Relaxed crystal structures

HfIrZn2 (Fm-3m), relaxed in r2SCAN:
{"group": "Fm-3m", "cell": {"a": 6.208}, "sites": [["Hf", "4a", 0, 0, 0], ["Ir", "4b", 0.5, 0.5, 0.5], ["Zn", "8c", 0.25, 0.25, 0.25]]}

Ir8Zn7B2 (I4/mmm), relaxed in r2SCAN:
{"group": "I4/mmm", "cell": {"a": 8.281, "c": 6.455}, "sites": [["Ir", "16n", 0, 0.2486, 0.2368], ["Zn", "2b", 0, 0, 0.5], ["Zn", "4c", 0, 0.5, 0], ["Zn", "8h", 0.2571, 0.2571, 0], ["B", "4e", 0, 0, 0.1754]]}

Ir4Zn4B (I4/mmm), no spin, relaxed in r2SCAN:
{"group": "I4/mmm", "cell": {"a": 5.636, "c": 7.609}, "sites": [["B", "2a", 0, 0, 0], ["Ir", "8h", 0.2546, 0.2546, 0], ["Zn", "4e", 0, 0, 0.2753], ["Zn", "4d", 0, 0.5, 0.25]]}

IrZn (C2/m), no spin, relaxed in r2SCAN:
{"group": "C2/m", "cell": {"a": 9.667, "b": 2.777, "c": 4.514, "beta": 113.5}, "sites": [["Ir", "4i", 0.135, 0, 0.2948], ["Zn", "4i", 0.6135, 0, 0.788]]}

Ir12Zn12B (Cm), relaxed in r2SCAN:
{"group": "Cm", "cell": {"a": 9.826, "b": 8.406, "c": 18.137, "beta": 113.85}, "sites": [["B", "2a", 0, 0, -0.0008], ["B", "2a", 0.2742, 0, 0.5373], ["Ir", "4b", 0.1323, 0.173, 0.0729], ["Ir", "4b", 0.1259, 0.1652, 0.3235], ["Ir", "4b", 0.1541, 0.1683, 0.5726], ["Ir", "4b", 0.1367, 0.1636, 0.8197], ["Ir", "2a", 0.6275, 0, 0.0762], ["Ir", "2a", 0.6224, 0, 0.324], ["Ir", "2a", 0.645, 0, 0.5754], ["Ir", "2a", 0.6359, 0, 0.8221], ["Ir", "2a", 0.3619, 0, 0.178], ["Ir", "2a", 0.3429, 0, 0.4408], ["Ir", "2a", 0.3829, 0, 0.6757], ["Ir", "2a", 0.3761, 0, 0.9246], ["Ir", "4b", 0.364, 0.3333, 0.1799], ["Ir", "4b", 0.3516, 0.332, 0.4236], ["Ir", "4b", 0.3774, 0.3369, 0.6787], ["Ir", "4b", 0.3666, 0.3265, 0.9273], ["Zn", "2a", 0.1109, 0, 0.1972], ["Zn", "2a", 0.0732, 0, 0.4327], ["Zn", "2a", 0.1268, 0, 0.6946], ["Zn", "2a", 0.1411, 0, 0.942], ["Zn", "4b", 0.1083, 0.333, 0.1977], ["Zn", "4b", 0.0981, 0.3385, 0.4443], ["Zn", "4b", 0.13, 0.3336, 0.6998], ["Zn", "4b", 0.1171, 0.3354, 0.9458], ["Zn", "4b", 0.3838, 0.1629, 0.0546], ["Zn", "4b", 0.3759, 0.1645, 0.3034], ["Zn", "4b", 0.4168, 0.198, 0.5608], ["Zn", "4b", 0.3918, 0.1661, 0.8022], ["Zn", "2a", 0.8645, 0, 0.0599], ["Zn", "2a", 0.8663, 0, 0.2985], ["Zn", "2a", 0.8952, 0, 0.5527], ["Zn", "2a", 0.8906, 0, 0.8059]]}

Ir10BeZn9 (Cm), relaxed in r2SCAN:
{"group": "Cm", "cell": {"a": 16.658, "b": 2.773, "c": 12.044, "beta": 100.91}, "sites": [["Be", "2a", 0.2772, 0, 0.3299], ["Ir", "2a", 0.0856, 0, 0.0505], ["Ir", "2a", 0.2858, 0, 0.8479], ["Ir", "2a", 0.4877, 0, 0.649], ["Ir", "2a", 0.6893, 0, 0.4387], ["Ir", "2a", 0.8787, 0, 0.2557], ["Ir", "2a", 0.9133, 0, 0.9515], ["Ir", "2a", 0.7144, 0, 0.1609], ["Ir", "2a", 0.5109, 0, 0.3508], ["Ir", "2a", 0.314, 0, 0.543], ["Ir", "2a", 0.1158, 0, 0.7507], ["Zn", "2a", 0.4771, 0, 0.1345], ["Zn", "2a", 0.6812, 0, 0.9373], ["Zn", "2a", 0.8799, 0, 0.7298], ["Zn", "2a", 0.0839, 0, 0.5304], ["Zn", "2a", 0.7204, 0, 0.6618], ["Zn", "2a", 0.5202, 0, 0.8674], ["Zn", "2a", 0.3176, 0, 0.0687], ["Zn", "2a", 0.1163, 0, 0.266], ["Zn", "2a", 0.9213, 0, 0.4687]]}

IrZn (P-6m2), no spin, relaxed in r2SCAN:
{"group": "P-6m2", "cell": {"a": 2.776, "c": 4.151}, "sites": [["Ir", "1a", 0, 0, 0], ["Zn", "1d", "1/3", "2/3", 0.5]]}

Ir36Zn36B (P3m1), relaxed in r2SCAN:
{"group": "P3m1", "cell": {"a": 8.36, "c": 16.642}, "sites": [["B", "1a", 0, 0, 0.0604], ["Ir", "3d", 0.1178, 0.8822, 0.9981], ["Ir", "3d", 0.4446, 0.5554, 0.0004], ["Ir", "3d", 0.7735, 0.2265, 0.0011], ["Zn", "3d", 0.8781, 0.1219, 0.1305], ["Zn", "3d", 0.5544, 0.4456, 0.1273], ["Zn", "3d", 0.224, 0.776, 0.1273], ["Ir", "3d", 0.1099, 0.8901, 0.253], ["Ir", "3d", 0.4437, 0.5563, 0.2517], ["Ir", "3d", 0.7758, 0.2242, 0.2539], ["Zn", "3d", 0.8891, 0.1109, 0.3772], ["Zn", "3d", 0.5557, 0.4443, 0.378], ["Zn", "3d", 0.223, 0.777, 0.3765], ["Ir", "3d", 0.1136, 0.8864, 0.5015], ["Ir", "3d", 0.4467, 0.5533, 0.5014], ["Ir", "3d", 0.7808, 0.2192, 0.5017], ["Zn", "3d", 0.8908, 0.1092, 0.626], ["Zn", "3d", 0.5579, 0.4421, 0.6255], ["Zn", "3d", 0.224, 0.776, 0.6257], ["Ir", "3d", 0.1137, 0.8863, 0.7505], ["Ir", "3d", 0.4481, 0.5519, 0.7493], ["Ir", "3d", 0.781, 0.219, 0.7503], ["Zn", "3d", 0.8881, 0.1119, 0.8759], ["Zn", "3d", 0.5562, 0.4438, 0.8745], ["Zn", "3d", 0.2258, 0.7742, 0.8727]]}

Ir8Zn24B (P-1), relaxed in r2SCAN:
{"group": "P-1", "cell": {"a": 7.665, "b": 8.565, "c": 8.11, "alpha": 71.47, "beta": 76.3, "gamma": 63.4}, "sites": [["B", "1a", 0, 0, 0], ["Ir", "2i", 0.9675, 0.9343, 0.2552], ["Ir", "2i", 0.4737, 0.9321, 0.2518], ["Ir", "2i", 0.7124, 0.4478, 0.2459], ["Ir", "2i", 0.2222, 0.4374, 0.2448], ["Zn", "2i", 0.2744, 0.0011, 0.003], ["Zn", "1c", 0, 0.5, 0], ["Zn", "1e", 0.5, 0.5, 0], ["Zn", "2i", 0.8641, 0.2729, 0.0056], ["Zn", "2i", 0.3729, 0.2518, 0.004], ["Zn", "2i", 0.0924, 0.1871, 0.2588], ["Zn", "2i", 0.5925, 0.1867, 0.2557], ["Zn", "2i", 0.8452, 0.6842, 0.255], ["Zn", "2i", 0.3417, 0.6864, 0.2554], ["Zn", "2i", 0.1893, 0.8713, 0.5022], ["Zn", "2i", 0.6862, 0.8749, 0.5043], ["Zn", "2i", 0.9371, 0.3783, 0.4963], ["Zn", "2i", 0.4374, 0.3753, 0.4977]]}

Ir24Zn24B (Pm), relaxed in r2SCAN:
{"group": "Pm", "cell": {"a": 9.712, "b": 8.384, "c": 9.023, "beta": 113.17}, "sites": [["B", "1a", 0.2672, 0, 0.5799], ["Ir", "2c", 0.1353, 0.1657, 0.1486], ["Ir", "2c", 0.1398, 0.17, 0.6422], ["Ir", "1b", 0.1358, 0.5, 0.147], ["Ir", "1b", 0.1379, 0.5, 0.6463], ["Ir", "1a", 0.3468, 0, 0.3853], ["Ir", "1a", 0.3708, 0, 0.8499], ["Ir", "2c", 0.3633, 0.3337, 0.3514], ["Ir", "2c", 0.3661, 0.3364, 0.8571], ["Ir", "2c", 0.6315, 0.3345, 0.1463], ["Ir", "2c", 0.646, 0.3364, 0.6499], ["Ir", "1a", 0.6282, 0, 0.1484], ["Ir", "1a", 0.6412, 0, 0.6534], ["Ir", "2c", 0.8552, 0.1692, 0.3505], ["Ir", "2c", 0.8711, 0.1676, 0.8521], ["Ir", "1b", 0.8614, 0.5, 0.3492], ["Ir", "1b", 0.8713, 0.5, 0.8559], ["Zn", "1a", 0.0752, 0, 0.3637], ["Zn", "1a", 0.1184, 0, 0.8937], ["Zn", "2c", 0.1083, 0.3359, 0.3883], ["Zn", "2c", 0.1162, 0.3331, 0.8956], ["Zn", "2c", 0.384, 0.165, 0.1072], ["Zn", "2c", 0.4098, 0.198, 0.6228], ["Zn", "1b", 0.3867, 0.5, 0.1098], ["Zn", "1b", 0.3915, 0.5, 0.6066], ["Zn", "2c", 0.6052, 0.1633, 0.3952], ["Zn", "2c", 0.6211, 0.1681, 0.8999], ["Zn", "1b", 0.6122, 0.5, 0.3935], ["Zn", "1b", 0.6172, 0.5, 0.8954], ["Zn", "2c", 0.8859, 0.3329, 0.1054], ["Zn", "2c", 0.8916, 0.335, 0.6052], ["Zn", "1a", 0.8743, 0, 0.0936], ["Zn", "1a", 0.8902, 0, 0.6061]]}

Ir14Zn14B (P3), relaxed in revTPSS:
{"group": "P3", "cell": {"a": 7.327, "c": 8.407}, "sites": [["B", "1a", 0, 0, 0.1265], ["Ir", "3d", 0.2003, 0.25, 0.9967], ["Ir", "3d", 0.4832, 0.0968, 0.0024], ["Ir", "1b", "1/3", "2/3", 0.0006], ["Zn", "3d", 0.792, 0.7397, 0.2621], ["Zn", "3d", 0.5228, 0.9032, 0.254], ["Zn", "1c", "2/3", "1/3", 0.2537], ["Ir", "3d", 0.1893, 0.237, 0.5054], ["Ir", "3d", 0.4795, 0.0965, 0.505], ["Ir", "1b", "1/3", "2/3", 0.4985], ["Zn", "3d", 0.8079, 0.7589, 0.7526], ["Zn", "3d", 0.5178, 0.9022, 0.7477], ["Zn", "1c", "2/3", "1/3", 0.7531]]}

Ir28Zn28B (P3), no spin, relaxed in r2SCAN:
{"group": "P3", "cell": {"a": 7.374, "c": 16.674}, "sites": [["B", "1a", 0, 0, 0.0608], ["Ir", "3d", 0.2021, 0.2516, 0.9984], ["Ir", "3d", 0.4857, 0.0986, 0.0013], ["Ir", "1b", "1/3", "2/3", 0.0002], ["Zn", "3d", 0.7933, 0.7409, 0.1317], ["Zn", "3d", 0.5199, 0.9017, 0.1284], ["Zn", "1c", "2/3", "1/3", 0.1287], ["Ir", "3d", 0.1897, 0.2373, 0.2542], ["Ir", "3d", 0.4793, 0.0959, 0.2544], ["Ir", "1b", "1/3", "2/3", 0.2527], ["Zn", "3d", 0.8087, 0.7605, 0.378], ["Zn", "3d", 0.5241, 0.9034, 0.3781], ["Zn", "1c", "2/3", "1/3", 0.3794], ["Ir", "3d", 0.1897, 0.2373, 0.5022], ["Ir", "3d", 0.4753, 0.0943, 0.5023], ["Ir", "1b", "1/3", "2/3", 0.5022], ["Zn", "3d", 0.8098, 0.7624, 0.6265], ["Zn", "3d", 0.5247, 0.9057, 0.6261], ["Zn", "1c", "2/3", "1/3", 0.6256], ["Ir", "3d", 0.1902, 0.2376, 0.751], ["Ir", "3d", 0.4759, 0.0963, 0.7501], ["Ir", "1b", "1/3", "2/3", 0.7489], ["Zn", "3d", 0.8076, 0.7593, 0.8758], ["Zn", "3d", 0.5169, 0.9036, 0.8728], ["Zn", "1c", "2/3", "1/3", 0.8741]]}

Ir28Zn28B (P3), relaxed in r2SCAN:
{"group": "P3", "cell": {"a": 7.374, "c": 16.673}, "sites": [["B", "1a", 0, 0, 0.0608], ["Ir", "3d", 0.2021, 0.2515, 0.9984], ["Ir", "3d", 0.4856, 0.0986, 0.0013], ["Ir", "1b", "1/3", "2/3", 0.0002], ["Zn", "3d", 0.7932, 0.7409, 0.1317], ["Zn", "3d", 0.5199, 0.9017, 0.1284], ["Zn", "1c", "2/3", "1/3", 0.1287], ["Ir", "3d", 0.1897, 0.2373, 0.2542], ["Ir", "3d", 0.4793, 0.0959, 0.2544], ["Ir", "1b", "1/3", "2/3", 0.2526], ["Zn", "3d", 0.8087, 0.7605, 0.378], ["Zn", "3d", 0.5241, 0.9034, 0.3781], ["Zn", "1c", "2/3", "1/3", 0.3794], ["Ir", "3d", 0.1898, 0.2373, 0.5022], ["Ir", "3d", 0.4754, 0.0943, 0.5023], ["Ir", "1b", "1/3", "2/3", 0.5022], ["Zn", "3d", 0.8098, 0.7624, 0.6265], ["Zn", "3d", 0.5247, 0.9057, 0.6261], ["Zn", "1c", "2/3", "1/3", 0.6256], ["Ir", "3d", 0.1903, 0.2376, 0.7509], ["Ir", "3d", 0.4759, 0.0962, 0.7501], ["Ir", "1b", "1/3", "2/3", 0.7489], ["Zn", "3d", 0.8076, 0.7594, 0.8758], ["Zn", "3d", 0.5168, 0.9035, 0.8728], ["Zn", "1c", "2/3", "1/3", 0.8741]]}

Ir28Zn28B (C2/m), relaxed in r2SCAN:
{"group": "C2/m", "cell": {"a": 9.747, "b": 19.54, "c": 9.059, "beta": 114}, "sites": [["B", "2a", 0, 0, 0], ["Ir", "8j", 0.1343, 0.0753, 0.1434], ["Ir", "8j", 0.1361, 0.2148, 0.1479], ["Ir", "8j", 0.134, 0.3571, 0.1481], ["Ir", "4i", 0.6258, 0, 0.151], ["Ir", "8j", 0.1362, 0.072, 0.6431], ["Ir", "8j", 0.1346, 0.214, 0.6461], ["Ir", "8j", 0.1321, 0.3557, 0.6451], ["Ir", "4i", 0.6349, 0, 0.6496], ["Zn", "4i", 0.1127, 0, 0.3904], ["Zn", "8j", 0.1142, 0.1434, 0.3929], ["Zn", "8j", 0.1142, 0.2851, 0.3932], ["Zn", "8j", 0.1128, 0.4288, 0.3969], ["Zn", "4i", 0.1382, 0, 0.8827], ["Zn", "8j", 0.1152, 0.1461, 0.8908], ["Zn", "8j", 0.113, 0.2862, 0.8942], ["Zn", "8j", 0.1144, 0.4274, 0.8945]]}
